Relaxed surfaces of Cu2Hg3Ga2S2Cl6 (C2/c)

Miller indices refer to the conventional cell with roughly a = 6.4 Å, b = 11.4 Å, c = 22.9 Å, beta = 90.3°. A slab's termination, or an adsorbate's site, needn't be the most stable one. Unless it was free, the lattice is the bulk crystal's, which may come from another functional.

A (001) slab (12 Cl, 4 Cu, 4 Ga, 6 Hg and 4 S atoms), relaxed in r2SCAN:
30
Lattice="6.3788 0 0 3.1894 5.7346 0 0 0 35.6907" pbc="T T F"
Cl 3.525 2.709 7.748
Cl 6.611 4.473 7.795
S 6.763 0.828 8.084
Cu 8.839 4.726 8.069
Ga 5.589 2.626 8.625
Hg 1.873 0.769 10.084
Cl 5.351 3.075 10.759
Hg 3.463 0.831 12.173
Cl 7.777 3.023 13.453
Hg 5.043 0.847 14.276
Ga 7.702 2.795 15.639
S 6.651 0.931 16.243
Cl 3.441 2.879 16.334
Cl 6.716 4.671 16.37
Cu 4.498 4.853 17.185
Cu 6.398 0.882 18.505
Cl 4.18 1.064 19.32
Cl 7.455 2.856 19.357
S 4.244 4.803 19.448
Ga 3.194 2.939 20.052
Hg 5.853 4.888 21.415
Cl 3.119 2.711 22.238
Hg 7.432 4.903 23.518
Cl 5.545 2.659 24.932
Hg 9.022 4.966 25.606
Ga 5.307 3.108 27.066
Cu 2.056 1.009 27.622
S 4.132 4.907 27.607
Cl 4.285 1.262 27.895
Cl 7.37 3.025 27.943

A (11-3) slab (36 Cl, 12 Cu, 12 Ga, 18 Hg and 12 S atoms), relaxed in r2SCAN:
90
Lattice="6.5619 0 0 -3.3846 29.0631 0 0 0 27.3031" pbc="T T F"
Cl -2.075 18.725 7.219
Cl -1.397 15.142 7.337
Cl 3.818 0.693 7.372
Cl 2.762 4.114 7.398
S 4.349 11.446 7.94
Cl -0.8 26.318 8.242
Ga 4.452 16.885 8.39
Cu 5.673 0.024 8.498
Ga 2.676 2.234 8.517
Hg 4.607 8.997 8.502
Hg 5.305 6.45 8.73
Cu 2.499 12.14 8.667
Cl 2.274 16.46 8.807
Hg -0.33 4.004 8.854
S 0.565 1.673 8.972
Cl 0.784 13.238 9.276
Hg 3.41 24.834 9.714
S 2.45 27.233 9.699
Ga -1.213 12.271 9.763
Hg -2.407 22.305 10.016
Ga 0.294 26.761 10.071
Hg -1.674 19.799 10.237
S -1.044 17.4 10.337
Cl 3.868 2.613 10.388
Cu -2.914 29.011 10.553
Cl 4.34 13.927 10.831
Cu 1.099 16.765 10.769
Cl -0.713 28.498 11.096
Cl -0.829 10.69 11.236
Cl -0.015 7.334 11.535
Cl 0.019 25.09 11.475
Cl 1.343 21.879 11.613
Cl 0.768 3.925 11.926
Cu -1.027 15.823 11.938
Cl 2.315 18.513 11.969
S 1.093 15.097 12.373
Cu 3.008 3.29 12.49
Hg 1.852 12.697 12.528
Cl 6.059 0.67 12.603
Hg 2.633 10.189 12.797
Ga -0.315 5.62 12.892
Hg 3.297 7.637 13.059
Ga 1.395 20.213 13.052
S 4.089 5.193 13.216
Cl -0.772 19.735 13.394
Cl 4.311 16.188 13.909
S 2.834 1.668 14.087
Hg 0.241 28.287 14.244
Ga 2.143 15.711 14.251
Ga 0.676 1.241 14.411
Hg 0.906 25.735 14.506
Cl 0.864 6.19 14.7
Cu 3.915 3.571 14.813
Hg 1.686 23.227 14.775
S 2.445 20.826 14.93
Cl 1.223 17.411 15.334
Cl 6.155 2.936 15.377
Cu -1.996 20.101 15.365
Cl 2.196 14.045 15.69
Cl 3.519 10.834 15.828
Cl -3.009 28.59 15.768
Cl -2.194 25.234 16.067
Cl 4.251 7.426 16.207
Cu 2.44 19.158 16.534
Cl -0.801 21.996 16.472
Cu -0.11 6.913 16.75
Cl 3.055 4.248 16.915
S -1.98 18.524 16.966
Hg -1.35 16.125 17.066
Ga 3.244 9.163 17.232
Hg -0.617 13.618 17.287
Ga -1.811 23.653 17.541
S 1.088 8.691 17.604
Hg 0.128 11.09 17.589
Cl 2.754 22.686 18.027
S -0.204 5.188 18.331
Hg 0.691 2.857 18.449
Cl 1.264 19.464 18.496
Hg 1.617 0.411 18.573
Cu 1.04 23.783 18.636
Ga 4.247 4.626 18.786
Cu 1.25 6.837 18.805
Hg -1.069 26.927 18.801
Ga -0.913 19.039 18.914
Cl 4.339 9.606 19.061
S -0.811 24.477 19.363
Cl 4.161 2.746 19.905
Cl 3.105 6.168 19.931
Cl -1.627 20.782 19.967
Cl -0.949 17.199 20.084

A (11-2) slab (36 Cl, 12 Cu, 12 Ga, 18 Hg and 12 S atoms), relaxed in r2SCAN with the first 58 atoms held:
90
Lattice="6.5619 0 0 -0.2842 26.0066 0 0 0 32.0944" pbc="T T F"
Hg 3.237 6.816 11.335
Ga 0.699 0.337 11.491
Hg 2.512 9.341 11.51
Cu 5.528 15.108 11.577
Hg 1.748 11.855 11.666
S 1.056 14.283 11.977
Cl 2.342 17.779 11.981
Cl 1.245 21.12 12.086
Cu 3.912 2.505 12.323
Cl 0.165 24.419 12.518
Cl 6.168 1.82 12.747
Cl 0.825 5.169 12.686
Ga 1.382 19.298 13.302
Cl 4.286 15.263 13.591
Cl 5.814 18.66 13.593
Ga 2.156 14.625 13.882
Cl 4.217 6.095 14.437
Cl 2.998 2.747 14.497
Cl 3.373 9.503 14.666
Cu 6.472 5.41 14.86
Cl 2.293 12.802 15.098
Cl 1.196 16.143 15.203
S 2.482 19.639 15.207
Hg 1.79 22.067 15.518
Cu 4.572 18.815 15.607
Ga 3.123 7.579 15.693
Hg 1.027 24.582 15.674
Hg 0.586 1.1 15.849
S 0.98 7.067 16.009
S 6.304 3.487 16.085
Hg 0.136 9.455 16.245
Ga 4.161 2.975 16.402
Hg 5.973 11.979 16.42
Cu 2.428 17.746 16.488
Hg 5.21 14.494 16.577
S 4.518 16.921 16.887
Cl 5.804 20.417 16.891
Cl 4.707 23.759 16.996
Cu 0.812 5.144 17.234
Cl 3.911 1.051 17.428
Cl 4.286 7.808 17.597
Cl 3.067 4.459 17.658
Ga 4.844 21.936 18.213
Cl 1.186 17.901 18.502
Cl 2.713 21.298 18.503
Ga 5.617 17.263 18.792
Cl 1.116 8.734 19.347
Cl 6.459 5.385 19.408
Cl 0.273 12.142 19.577
Cu 3.372 8.049 19.771
Cl 5.755 15.441 20.009
Cl 4.658 18.782 20.114
S 5.944 22.278 20.118
Hg 5.252 24.705 20.429
Cu 1.472 21.453 20.517
Hg 4.772 1.214 20.585
Ga 0.023 10.218 20.603
Hg 4.047 3.738 20.76
Cl 5.443 15.192 6.929
Cl 3.792 18.44 7.585
Ga 4.403 16.471 8.29
Cl 2.519 15.374 8.896
Cl 0.737 3.705 9.381
Cl 6.153 0.157 9.61
Cl 6.334 7.093 9.961
S 5.565 16.872 10.217
Cu 2.638 2.897 10.291
Cu 1.118 16.188 10.524
Hg 4.818 19.284 10.496
Hg 4.163 21.844 10.69
Ga 6.2 5.066 10.774
Hg 3.528 24.44 10.816
S 2.848 0.844 11.145
S 4.068 4.46 11.09
S 4.436 9.71 20.949
S 3.216 6.094 21.004
Ga 1.084 5.489 21.32
Hg 3.472 12.121 21.279
Hg 2.837 14.717 21.405
Hg 2.181 17.277 21.598
Cu 5.882 20.373 21.57
Cu 4.646 7.657 21.804
S 1.435 19.689 21.877
Cl 0.95 3.461 22.134
Cl 1.131 10.397 22.484
Cl -0.015 6.85 22.714
Cl 4.481 21.186 23.198
Ga 2.597 20.09 23.805
Cl 3.207 18.121 24.509
Cl 1.557 21.368 25.165
